Crystal record: CsAg2Cl3 (Immm)

This crystal was modelled from RbAg2Cl3 (Immm; itself a constructed crystal) by replacing Rb by Cs.

How was it computed?
Our DFT code relaxed the cell in r2SCAN, with our DFT code's soft PAW datasets, plane waves to 500 eV, Gaussian smearing of 0.02 eV. That geometry also served for the hybrid HSE06 (our DFT code). A copy was also relaxed with PBEsol (our DFT code).

Computing times, on virtual CPUs of a shared AMD EPYC server
Method | k-points | One run
r2SCAN (our DFT code) | 6×6×6 | 43 s on 1 CPU
PBEsol (our DFT code) | 6×6×6 | 34 s on 1 CPU
SCAN (GPAW) | 6×6×6 | not given
SCAN0 (VASP) | 3×3×3 | not given
HSE06 (our DFT code) | 3×3×3 | 41 s on 1 CPU
One run is the wall time to compute the 6-atom cell from scratch, at fixed geometry with those k-points, plus any analysis of its bands, orbitals and charges, which differs between methods.

What does the calculation predict?
Band gap (eV): r2SCAN gives 2.12, HSE06 gives 3.05, PBEsol gives 1.48
Formation energy (eV/atom): r2SCAN gives −1.200, PBEsol gives −0.991
Volume per atom (Å³): r2SCAN gives 28.40, PBEsol gives 27.05
Mean static permittivity: r2SCAN gives 8.0, PBEsol gives 9.3
Bulk modulus (GPa): PBEsol gives 29

In r2SCAN the gap is indirect; the valence edge is mainly Cl p and Ag d; the conduction edge is mainly Ag s and Cl s. SCAN0 typically makes a semiconductor's gap 0.7 eV too wide. The hybrid SCAN0 in the program VASP disagrees on the band gap, giving 4.02 eV. GAM in the program VASP disagrees on the volume per atom, giving 30.89 Å³.

What is known of its stability?
At 0 K, r2SCAN finds no imaginary vibration at the zone centre, though GAM in the program VASP finds a vibration that is very soft or unstable.

Where are the atoms?
The crystal is orthorhombic (Immm). Its primitive cell in POSCAR format:
CsAg2Cl3
1.0
-4.4997 0 0
0 5.5933 0
2.2498 -2.7966 -6.7706
Cl Cs Ag
3 1 2
Direct
0.5 0.5 0
0.2933 0.7933 0.5866
0.7067 0.2067 0.4134
0 0 0
0.6909 0.6909 0.3819
0.3091 0.3091 0.6181